Relaxed structures from a DFT study of Si substituting for Mo at the metastable form of the coincidence interface of tetragonal MoSi2(110) with O-terminated α-quartz SiO2(0001)

They can include metastable forms and reference structures, such as a clean host or a free molecule. Learned potentials proposed many of the starting structures, and made any amorphous part.

A periodic cell (Mo46O84Si130), relaxed in r2SCAN with the first 48 atoms held:
260
Lattice="13.5521 0 0 6.7438 11.755 0 -0.3492 -0.0214 22.9423" pbc="T T T"
Si 16.511 5.204 0.283
Si 14.201 8.97 0.311
Si 11.928 5.315 0.405
Si 16.348 10.415 0.366
Si 7.39 2.471 0.475
Si 7.372 5.053 0.524
Si 7.349 10.39 0.49
Si 11.913 10.464 0.505
Si 9.685 6.475 0.552
Si 2.932 2.704 0.697
Mo 14.153 3.912 0.733
Mo 16.514 7.814 0.707
Mo 9.684 11.626 0.666
Mo 9.665 3.846 0.772
Si 14.214 6.468 0.814
Mo 7.365 7.794 0.77
Mo 11.899 7.837 0.845
Mo 18.674 11.575 0.752
Mo 14.141 11.664 0.805
Si 5.2 1.276 0.875
Si 9.543 1.252 0.949
Mo 5.162 3.832 0.851
Si 5.188 6.374 0.884
Si 9.77 9.127 0.893
Si 18.676 9.068 0.992
Si 13.552 1.611 1.136
Si 11.629 4.915 20.429
Si 16.412 6.561 20.674
Si 6.897 3.696 20.789
Si 12.889 10.057 20.752
Si 10.749 0.169 20.889
Si 2.037 1.526 20.91
O 11.441 3.391 20.943
Si 7.869 8.209 20.998
O 2.691 5.187 21.535
O 13.506 8.804 21.571
O 2.252 0.127 21.681
O 7.321 2.45 21.734
O 11.479 5.898 21.707
O 16.265 7.817 21.652
O 6.627 4.956 21.784
O 17.121 10.687 21.896
O 12.354 11.065 21.929
O 11.217 1.247 22.045
O 7.086 9.258 22.014
O 1.825 2.641 22.101
O 8.364 7.029 22.054
Si 11.406 2.902 22.54
Mo 1.793 1.877 2.915
Si 8.569 3.198 2.942
Si 10.8 4.494 2.888
Si 15.304 4.522 2.928
Si 13.053 8.446 2.946
Si 8.544 11.029 2.921
Si 13.063 11.014 2.935
Si 17.542 11.027 2.918
Si 8.527 0.546 3.039
Si 4.023 0.556 2.974
Mo 6.282 1.885 3.041
Mo 10.828 1.864 3.019
Si 4.041 3.222 2.996
Si 13.042 3.299 2.96
Si 6.296 4.474 2.959
Mo 4.029 5.823 3.041
Mo 8.55 5.818 2.967
Mo 13.067 5.833 2.991
Si 6.304 7.107 3.006
Si 10.814 7.123 2.971
Si 15.347 7.139 2.95
Si 8.508 8.403 2.965
Si 17.526 8.413 3.05
Mo 6.289 9.722 3.043
Mo 10.78 9.738 3.049
Mo 15.319 9.722 3.037
Si 13.064 0.466 3.099
Si 0.663 1.25 5.246
Si 5.181 1.239 5.221
Si 9.709 1.25 5.24
Si 2.886 2.539 5.224
Mo 9.687 3.848 5.241
Mo 14.197 3.837 5.226
Si 7.436 5.155 5.223
Si 11.937 5.159 5.244
Si 9.656 6.441 5.208
Si 5.14 6.453 5.241
Si 14.173 6.459 5.216
Mo 11.928 7.76 5.248
Si 9.672 9.073 5.231
Si 14.193 9.086 5.224
Si 16.422 10.372 5.241
Mo 9.642 11.702 5.238
Si 7.428 2.543 5.257
Si 11.934 2.548 5.252
Mo 5.158 3.85 5.259
Si 2.893 5.163 5.261
Mo 7.413 7.755 5.258
Mo 16.438 7.762 5.277
Si 5.156 9.071 5.256
Si 7.408 10.359 5.265
Si 11.921 10.374 5.257
Mo 14.171 11.69 5.264
Mo 18.693 11.684 5.272
Si 4.026 0.565 7.462
Si 8.56 0.597 7.502
Si 13.047 0.582 7.516
Mo 1.767 1.892 7.491
Mo 6.299 1.889 7.501
Mo 10.807 1.907 7.505
Si 4.043 3.211 7.496
Si 8.577 3.201 7.542
Si 6.281 4.494 7.514
Mo 4.017 5.821 7.509
Mo 8.546 5.784 7.506
Mo 13.071 5.791 7.509
Si 6.291 7.103 7.524
Si 10.805 7.097 7.477
Si 15.314 7.136 7.509
Si 8.538 8.395 7.509
Si 13.053 8.417 7.505
Si 17.563 8.431 7.533
Mo 6.283 9.698 7.485
Mo 10.786 9.714 7.488
Mo 15.305 9.749 7.515
Si 8.518 11.018 7.512
Si 13.042 11.039 7.533
Si 17.579 11.044 7.538
Si 13.058 3.189 7.562
Si 10.809 4.474 7.568
Si 15.316 4.494 7.552
Si 0.594 1.253 9.719
Si 5.111 1.252 9.677
Si 2.925 2.445 9.684
Mo 5.137 3.852 9.652
Si 9.707 6.425 9.718
Mo 7.452 7.709 9.731
Mo 11.949 7.736 9.691
Mo 16.426 7.843 9.734
Mo 9.58 11.652 9.686
Mo 14.104 11.73 9.734
Mo 18.714 11.72 9.682
Si 9.786 1.258 9.785
Si 7.359 2.555 9.775
Mo 9.716 3.847 9.829
Mo 14.299 3.812 9.823
Si 7.454 5.111 9.754
Si 12.038 5.056 9.791
Si 2.953 5.248 9.799
Si 5.115 6.463 9.782
Si 14.196 6.471 9.751
Si 9.709 9.02 9.766
Si 5.204 9.118 9.781
Si 14.167 9.127 9.781
Si 7.352 10.311 9.757
Si 11.832 10.353 9.793
Si 16.383 10.447 9.764
Mo 11.957 2.454 10.813
Si 15.538 3.886 11.923
Si 8.879 11.296 11.935
Si 6.699 0.512 11.966
O 9.914 3.698 11.969
Si 7.534 6.758 11.958
Si 12.255 7.537 12.021
Si 16.581 8.667 11.981
O 3.431 3.181 12.383
O 5.342 1.258 12.534
O 12.454 1.913 12.615
O 7.52 11.709 12.747
O 8.597 5.857 12.807
O 13.535 6.919 12.817
O 17.987 8.773 12.836
O 9.543 10.131 12.838
O 6.163 6.683 12.879
O 15.554 9.582 12.864
O 15.208 4.844 13.193
O 11.253 8.038 13.195
O 7.542 0.169 13.313
Si 9.304 4.438 13.26
Si 4.424 2.322 13.366
Si 13.32 0.936 13.578
Si 5.405 7.834 13.737
Si 14.273 5.966 13.9
Si 10.374 9.22 13.863
Si 15.125 10.69 13.963
O 5.462 3.3 14.12
O 8.139 3.575 14.059
O 10.5 4.803 14.306
O 3.434 1.51 14.361
O 6.583 8.741 14.386
O 12.3 0.049 14.476
O 14.32 1.774 14.556
O 11.421 10.206 14.596
O 16.429 11.299 14.662
O 13.13 5.229 14.754
O 15.289 6.885 14.763
O 4.444 7.125 14.82
O 9.279 8.496 14.791
Si 6.819 3.477 15.01
O 14.1 9.977 14.985
Si 2.172 1.746 15.37
Si 11.654 5.045 15.405
Si 7.806 8.619 15.447
Si 17.778 11.655 15.472
Si 16.631 6.986 15.676
Si 12.64 10.153 15.664
O 6.626 4.847 15.844
O 6.904 2.218 16.04
O 2.34 3.189 16.05
O 10.78 1.294 16.247
O 11.315 6.403 16.226
O 7.587 7.29 16.3
O 7.795 9.942 16.348
O 11.768 3.765 16.385
O 2.218 0.559 16.464
O 3.241 5.637 16.53
O 18.052 10.448 16.522
O 12.591 11.545 16.463
O 16.471 8.297 16.606
O 12.403 8.858 16.574
Si 7.17 5.887 16.951
Si 6.462 1.115 17.15
Si 11.204 2.506 17.226
Si 2.579 4.318 17.174
Si 11.857 7.51 17.27
Si 8.398 11.063 17.325
Si 17.259 9.408 17.488
O 8.507 5.253 17.596
O 14.692 4.725 17.787
O 7.806 0.672 17.951
O 9.892 3.009 18.033
O 5.992 6.209 18.01
O 13.133 6.91 18.05
O 5.289 1.687 18.112
O 12.365 1.957 18.22
O 10.611 7.965 18.207
O 9.597 10.444 18.227
O 7.153 11.553 18.216
O 3.609 3.752 18.267
O 16.15 10.254 18.325
O 4.809 8.634 18.398
Si 9.247 4.341 18.696
Si 14.063 5.826 18.798
Si 15.228 11.407 19.009
Si 13.136 0.848 19.111
Si 4.432 2.648 19.103
Si 5.45 7.299 19.085
Si 10.238 9.249 19.124
O 10.462 5.206 19.34
O 15.282 6.597 19.507
O 8.123 3.943 19.776
O 13.11 5.032 19.819
O 11.611 9.717 19.824
O 14.031 10.735 19.844
O 18.787 11.724 19.945
O 9.461 0.519 19.988
O 3.342 1.828 19.985
O 5.505 3.403 20.034
O 4.327 6.581 19.974
O 6.76 7.712 19.955
O 0.658 1.586 20.063
O 9.139 8.816 20.236

A periodic cell (Mo46O84Si130), relaxed in r2SCAN with the first 48 atoms held:
260
Lattice="13.5521 0 0 6.7438 11.755 0 -0.3492 -0.0214 22.9423" pbc="T T T"
Si 16.511 5.204 0.283
Si 14.201 8.97 0.311
Si 11.928 5.315 0.405
Si 16.348 10.415 0.366
Si 7.39 2.471 0.475
Si 7.372 5.053 0.524
Si 7.349 10.39 0.49
Si 11.913 10.464 0.505
Si 9.685 6.475 0.552
Si 2.932 2.704 0.697
Mo 14.153 3.912 0.733
Mo 16.514 7.814 0.707
Mo 9.684 11.626 0.666
Mo 9.665 3.846 0.772
Si 14.214 6.468 0.814
Mo 7.365 7.794 0.77
Mo 11.899 7.837 0.845
Mo 18.674 11.575 0.752
Mo 14.141 11.664 0.805
Si 5.2 1.276 0.875
Si 9.543 1.252 0.949
Mo 5.162 3.832 0.851
Si 5.188 6.374 0.884
Si 9.77 9.127 0.893
Si 18.676 9.068 0.992
Si 13.552 1.611 1.136
Si 11.629 4.915 20.429
Si 16.412 6.561 20.674
Si 6.897 3.696 20.789
Si 12.889 10.057 20.752
Si 10.749 0.169 20.889
Si 2.037 1.526 20.91
O 11.441 3.391 20.943
Si 7.869 8.209 20.998
O 2.691 5.187 21.535
O 13.506 8.804 21.571
O 2.252 0.127 21.681
O 7.321 2.45 21.734
O 11.479 5.898 21.707
O 16.265 7.817 21.652
O 6.627 4.956 21.784
O 17.121 10.687 21.896
O 12.354 11.065 21.929
O 11.217 1.247 22.045
O 7.086 9.258 22.014
O 1.825 2.641 22.101
O 8.364 7.029 22.054
Si 11.406 2.902 22.54
Mo 1.794 1.879 2.918
Si 8.572 3.201 2.941
Si 10.801 4.498 2.888
Si 15.302 4.524 2.926
Si 15.346 7.141 2.947
Si 13.056 8.447 2.943
Si 8.544 11.032 2.916
Si 13.065 11.014 2.928
Si 17.541 11.03 2.919
Si 8.529 0.548 3.037
Si 4.022 0.557 2.969
Mo 6.284 1.887 3.041
Mo 10.828 1.867 3.021
Si 4.042 3.224 2.992
Si 13.044 3.302 2.957
Si 6.298 4.477 2.955
Mo 4.029 5.826 3.045
Mo 8.55 5.824 2.97
Mo 13.069 5.836 2.997
Si 6.305 7.111 3.004
Si 10.817 7.125 2.971
Si 8.508 8.405 2.96
Si 17.526 8.415 3.047
Mo 6.29 9.723 3.045
Mo 10.782 9.74 3.048
Mo 15.32 9.724 3.046
Si 13.063 0.468 3.099
Si 5.182 1.243 5.206
Si 0.662 1.255 5.245
Si 9.711 1.259 5.243
Si 2.887 2.543 5.211
Si 7.432 2.549 5.248
Si 11.935 2.556 5.244
Mo 14.194 3.843 5.24
Mo 9.686 3.862 5.245
Si 7.44 5.163 5.218
Si 11.934 5.164 5.248
Si 9.658 6.446 5.207
Si 5.14 6.457 5.234
Si 14.168 6.462 5.216
Si 9.675 9.078 5.22
Si 14.196 9.087 5.223
Si 11.925 10.374 5.248
Si 16.423 10.377 5.246
Mo 9.644 11.706 5.238
Mo 5.161 3.854 5.257
Si 2.891 5.162 5.258
Mo 7.413 7.763 5.266
Mo 11.931 7.764 5.255
Mo 16.438 7.77 5.286
Si 5.158 9.08 5.252
Si 7.407 10.367 5.26
Mo 14.177 11.69 5.269
Mo 18.697 11.686 5.277
Si 4.038 0.58 7.442
Si 8.56 0.603 7.494
Si 13.026 0.609 7.526
Mo 1.775 1.897 7.49
Mo 6.303 1.897 7.498
Mo 10.78 1.903 7.474
Si 4.043 3.217 7.484
Si 8.576 3.216 7.541
Si 6.28 4.504 7.495
Mo 4.017 5.821 7.505
Mo 8.557 5.804 7.522
Mo 13.058 5.798 7.537
Si 6.288 7.115 7.517
Si 10.816 7.114 7.465
Si 15.311 7.133 7.498
Si 8.539 8.414 7.503
Si 13.084 8.437 7.518
Si 17.575 8.425 7.515
Mo 6.279 9.715 7.496
Mo 10.788 9.724 7.48
Si 8.522 11.026 7.499
Si 13.046 11.037 7.506
Si 17.575 11.054 7.532
Si 13.054 3.195 7.571
Si 10.802 4.465 7.604
Si 15.316 4.492 7.558
Mo 15.29 9.727 7.562
Si 0.719 1.152 9.644
Mo 5.158 3.859 9.635
Si 5.106 1.264 9.668
Si 9.769 1.312 9.74
Si 2.939 2.473 9.683
Si 7.346 2.549 9.744
Si 7.418 5.148 9.723
Si 9.712 6.507 9.72
Si 14.233 6.512 9.721
Mo 7.441 7.724 9.731
Mo 12.007 7.811 9.715
Mo 16.435 7.85 9.737
Si 9.717 9.057 9.749
Si 11.87 10.388 9.738
Si 16.389 10.494 9.729
Mo 9.622 11.648 9.674
Mo 14.098 11.705 9.731
Mo 18.702 11.711 9.708
Si 2.975 5.224 9.817
Si 12.028 5.165 9.813
Si 5.119 6.462 9.761
Si 5.191 9.127 9.77
Si 7.36 10.307 9.769
Mo 14.285 3.822 9.851
Mo 9.603 3.933 9.946
Mo 14.175 9.165 10.451
Si 12.591 2.186 10.941
O 9.631 3.85 11.934
Si 15.566 3.913 11.923
Si 8.95 11.24 11.925
Si 6.697 0.541 11.95
Si 7.455 6.826 11.974
Si 16.651 8.699 11.954
Si 12.336 7.578 12.054
O 3.4 3.13 12.411
O 5.348 1.255 12.556
O 12.71 1.891 12.584
O 15.447 9.608 12.68
O 6.043 6.754 12.834
O 13.581 6.887 12.839
O 9.608 10.028 12.768
O 7.625 11.626 12.813
O 8.478 5.985 12.933
O 17.92 8.873 12.97
O 15.23 4.812 13.235
O 11.291 7.973 13.235
O 7.582 0.226 13.283
Si 9.184 4.552 13.311
Si 4.418 2.307 13.388
Si 13.424 0.865 13.616
Si 5.364 7.87 13.789
Si 14.281 5.925 13.932
Si 10.393 9.163 13.861
Si 15.109 10.693 13.883
O 5.432 3.314 14.136
O 8.095 3.63 14.123
O 10.475 4.837 14.26
O 12.298 0.041 14.439
O 3.471 1.472 14.405
O 6.581 8.731 14.418
O 11.404 10.182 14.603
O 16.459 11.201 14.574
O 0.808 1.688 14.652
O 13.112 5.185 14.746
O 15.272 6.851 14.816
O 9.279 8.467 14.787
O 4.427 7.134 14.868
O 14.084 9.961 14.886
Si 6.766 3.503 15.05
Si 2.227 1.725 15.428
Si 11.627 5.032 15.38
Si 17.773 11.618 15.429
Si 7.821 8.619 15.464
Si 12.651 10.132 15.635
Si 16.613 6.981 15.722
O 6.571 4.88 15.87
O 2.377 3.197 16.047
O 6.869 2.237 16.066
O 10.738 1.252 16.208
O 11.316 6.387 16.215
O 11.706 3.728 16.331
O 7.596 7.31 16.349
O 7.838 9.975 16.317
O 12.635 11.524 16.435
O 12.446 8.832 16.546
O 18.044 10.422 16.489
O 2.293 0.578 16.559
O 3.25 5.644 16.584
O 16.434 8.301 16.634
Si 7.166 5.896 16.974
Si 6.457 1.101 17.154
Si 11.175 2.467 17.192
Si 2.591 4.307 17.194
Si 11.878 7.494 17.252
Si 8.421 11.061 17.348
Si 17.252 9.41 17.49
O 8.505 5.228 17.581
O 14.696 4.691 17.801
O 7.807 0.679 17.953
O 9.882 2.98 18.025
O 5.996 6.208 18.038
O 13.149 6.885 18.026
O 5.273 1.638 18.121
O 12.355 1.923 18.17
O 10.637 7.956 18.192
O 9.6 10.417 18.248
O 7.151 11.532 18.215
O 3.622 3.732 18.278
O 16.162 10.277 18.324
O 4.807 8.637 18.392
Si 9.249 4.321 18.689
Si 14.071 5.81 18.798
Si 15.227 11.416 19.015
Si 13.136 0.843 19.096
Si 4.438 2.624 19.11
Si 5.447 7.308 19.095
Si 10.252 9.222 19.129
O 10.468 5.188 19.324
O 15.29 6.588 19.498
O 8.126 3.942 19.775
O 13.112 5.034 19.823
O 11.62 9.702 19.822
O 14.029 10.735 19.839
O 18.784 11.731 19.938
O 9.458 0.527 19.995
O 0.664 1.587 20.041
O 3.349 1.816 19.994
O 5.516 3.388 20.023
O 4.329 6.587 19.981
O 6.756 7.732 19.953
O 9.155 8.782 20.236

A slab (Mo46O84Si130, net moment 3.6 μB), relaxed in r2SCAN with the first 48 atoms held:
260
Lattice="13.5521 0 0 6.7438 11.755 0 0 0 35.91" pbc="T T F"
Si 11.629 4.915 14.984
Si 16.412 6.561 15.229
Si 6.897 3.696 15.343
Si 12.889 10.057 15.307
Si 10.749 0.169 15.443
Si 2.037 1.526 15.464
O 11.441 3.391 15.498
Si 7.869 8.209 15.552
O 16.243 5.187 16.089
O 13.506 8.804 16.125
O 2.252 0.127 16.235
O 16.265 7.817 16.206
O 7.321 2.45 16.288
O 6.627 4.956 16.338
O 11.479 5.898 16.261
O 17.121 10.687 16.451
O 12.354 11.065 16.483
O 11.217 1.247 16.599
O 8.364 7.029 16.608
O 7.086 9.258 16.568
O 1.825 2.641 16.655
Si 11.406 2.902 17.094
Si 16.162 5.183 17.779
Si 13.852 8.949 17.808
Si 11.579 5.293 17.901
Si 15.999 10.393 17.863
Si 7.041 2.45 17.971
Si 7.023 5.032 18.02
Si 9.335 6.453 18.048
Si 6.999 10.368 17.986
Si 11.564 10.442 18.001
Si 2.583 2.683 18.193
Mo 13.804 3.891 18.23
Mo 16.165 7.792 18.203
Mo 9.335 11.605 18.162
Mo 18.325 11.553 18.248
Mo 4.813 3.811 18.348
Mo 9.316 3.824 18.268
Si 13.864 6.447 18.31
Mo 7.016 7.773 18.266
Mo 11.55 7.816 18.341
Mo 13.792 11.643 18.301
Si 9.194 1.23 18.445
Si 4.851 1.255 18.372
Si 4.839 6.353 18.38
Si 9.421 9.106 18.389
Si 18.327 9.046 18.489
Si 13.203 1.589 18.633
O 3.875 2.51 6.5
O 10.235 9.239 6.723
O 4.839 1.273 6.78
O 8.733 5.084 6.781
O 5.327 7.554 6.796
O 12.906 1.068 6.862
O 15.029 11.205 6.994
O 15.059 5.226 7.106
O 7.734 10.999 7.832
Si 4.481 2.306 7.988
O 8.226 6.043 7.978
O 17.542 9.392 7.969
Si 13.52 0.513 8.242
Si 9.96 9.833 8.201
O 15.643 4.261 8.257
Si 9.05 4.683 8.315
Si 5.043 8.124 8.281
O 9.097 11.274 8.269
O 16.186 9.052 8.384
Si 15.353 10.525 8.403
O 5.636 3.257 8.567
Si 14.589 5.441 8.643
O 10.536 4.731 8.887
O 6.377 8.698 8.983
O 9.105 8.717 9.007
O 11.325 10.267 8.961
O 14.403 1.55 9.117
O 8.25 3.502 9.057
O 13.101 5.117 9.102
O 12.278 0.01 9.152
O 3.602 1.774 9.211
O 14.003 10.102 9.205
O 4.312 7.111 9.31
O 16.297 11.528 9.263
O 15.155 6.667 9.515
Si 6.761 3.431 9.705
Si 7.73 8.614 9.85
Si 11.73 4.974 9.937
Si 2.192 1.686 9.991
Si 12.583 10.153 9.963
Si 17.695 11.649 10.052
Si 16.59 6.887 10.261
O 6.503 4.806 10.513
O 7.72 7.202 10.637
O 6.721 2.168 10.702
O 2.068 3.096 10.776
O 11.421 6.326 10.768
O 12.418 8.804 10.837
O 10.791 1.243 10.932
O 11.855 3.709 10.935
O 7.77 9.831 10.926
O 3.32 5.495 11.048
O 17.887 10.36 11.029
O 12.561 11.431 10.966
O 2.284 0.475 11.071
O 16.434 8.12 11.307
Si 7.165 5.937 11.452
Si 6.373 0.98 11.725
Si 11.92 7.547 11.701
Si 11.225 2.505 11.811
Si 2.561 4.263 11.755
Si 8.366 10.994 11.862
Si 17.178 9.344 12.06
O 8.471 5.3 12.175
O 14.729 4.821 12.384
O 7.759 0.608 12.499
O 6.013 6.392 12.492
O 9.906 3.073 12.574
O 13.174 7.028 12.585
O 10.681 8.018 12.654
O 7.102 11.537 12.722
O 5.232 1.496 12.764
O 3.612 3.663 12.821
O 9.527 10.41 12.842
O 12.353 1.994 12.864
O 16.079 10.19 12.91
O 18.321 8.712 13.036
Si 9.235 4.381 13.247
Si 14.054 5.916 13.348
Si 5.428 7.359 13.64
Si 15.215 11.387 13.56
Si 13.136 0.829 13.656
Si 4.443 2.582 13.666
Si 10.251 9.218 13.651
O 10.439 5.234 13.931
O 15.245 6.665 14.123
O 13.086 5.095 14.348
O 8.138 3.957 14.357
O 11.606 9.699 14.394
O 9.471 0.507 14.527
O 4.319 6.571 14.509
O 14.038 10.761 14.459
O 18.806 11.711 14.534
O 14.227 1.552 14.611
O 3.372 1.827 14.619
O 5.531 3.379 14.558
O 6.722 7.722 14.559
O 9.174 8.722 14.78
Mo 1.444 1.855 20.422
Si 8.218 3.176 20.432
Si 12.69 3.278 20.447
Si 10.449 4.474 20.375
Si 14.955 4.502 20.418
Si 14.997 7.118 20.444
Si 12.705 8.43 20.438
Si 8.194 11.009 20.417
Si 12.714 10.995 20.43
Si 17.192 11.008 20.413
Si 3.674 0.537 20.472
Si 8.175 0.526 20.533
Mo 10.476 1.845 20.517
Mo 5.932 1.861 20.546
Si 3.694 3.201 20.492
Si 5.945 4.452 20.459
Mo 3.68 5.806 20.543
Mo 8.198 5.799 20.474
Mo 12.718 5.816 20.49
Si 5.954 7.087 20.504
Si 10.461 7.104 20.46
Si 8.156 8.383 20.462
Si 17.177 8.393 20.549
Mo 5.939 9.701 20.546
Mo 14.97 9.701 20.544
Si 12.713 0.448 20.594
Mo 10.429 9.721 20.554
Si 4.829 1.222 22.724
Si 9.357 1.228 22.715
Si 13.868 1.232 22.732
Si 2.544 2.524 22.717
Mo 9.337 3.823 22.74
Mo 13.847 3.818 22.72
Si 7.082 5.14 22.722
Si 11.586 5.144 22.711
Si 16.102 5.14 22.75
Si 4.793 6.431 22.741
Si 9.306 6.428 22.702
Si 13.827 6.447 22.707
Mo 11.574 7.753 22.741
Si 9.318 9.055 22.73
Si 13.844 9.069 22.717
Si 16.079 10.356 22.727
Si 7.073 2.521 22.755
Si 11.583 2.523 22.759
Mo 4.809 3.829 22.765
Mo 7.057 7.741 22.771
Mo 16.093 7.745 22.793
Si 18.359 9.05 22.753
Si 7.059 10.341 22.766
Si 11.576 10.362 22.756
Mo 9.293 11.683 22.753
Mo 13.828 11.672 22.786
Mo 18.342 11.665 22.771
Si 3.67 0.542 24.985
Si 12.714 0.544 25.008
Mo 1.435 1.874 24.983
Mo 5.936 1.88 25.022
Si 3.692 3.181 25.045
Si 8.227 3.197 24.99
Si 5.916 4.463 25.011
Si 10.462 4.494 25.015
Si 14.962 4.488 24.989
Mo 3.667 5.785 25.019
Mo 8.198 5.787 25
Mo 12.716 5.796 24.961
Si 5.939 7.079 25.043
Si 10.468 7.1 24.973
Si 14.976 7.133 25.027
Si 8.185 8.366 25.03
Si 12.686 8.394 24.976
Si 17.215 8.401 25.045
Mo 5.928 9.685 24.998
Mo 10.439 9.704 24.99
Mo 14.967 9.725 25.019
Si 8.18 10.994 25.018
Si 12.705 11.042 25.041
Si 17.235 11.018 25.014
Si 8.212 0.581 25.053
Mo 10.485 1.882 25.051
Si 12.699 3.188 25.052
Si 13.803 1.375 27.13
Si 13.677 9.266 27.133
Si 4.776 1.093 27.228
Si 2.574 2.33 27.233
Si 7.135 2.55 27.208
Mo 9.366 3.868 27.198
Mo 13.886 3.865 27.179
Si 7.021 5.039 27.206
Si 13.856 6.358 27.175
Si 9.443 6.46 27.22
Mo 7.076 7.627 27.239
Mo 11.642 7.766 27.184
Si 7.057 10.115 27.225
Si 16.165 10.421 27.228
Mo 9.218 11.598 27.201
Mo 18.41 11.662 27.213
Mo 4.795 3.751 27.3
Si 11.653 5.154 27.325
Si 16.119 5.317 27.276
Si 4.743 6.458 27.302
Mo 16.023 7.831 27.272
Si 9.373 8.993 27.274
Si 18.382 9.01 27.301
Si 11.447 10.347 27.29
Mo 13.834 11.735 27.264
Si 9.404 1.235 27.423
Mo 11.566 2.557 27.535
Si 7.085 11.702 28.921
Si 2.443 3.786 28.979
Si 13.76 7.826 28.988
Si 5.856 2.01 29.096
Si 8.147 5.859 29.056
Si 14.852 9.909 29.143
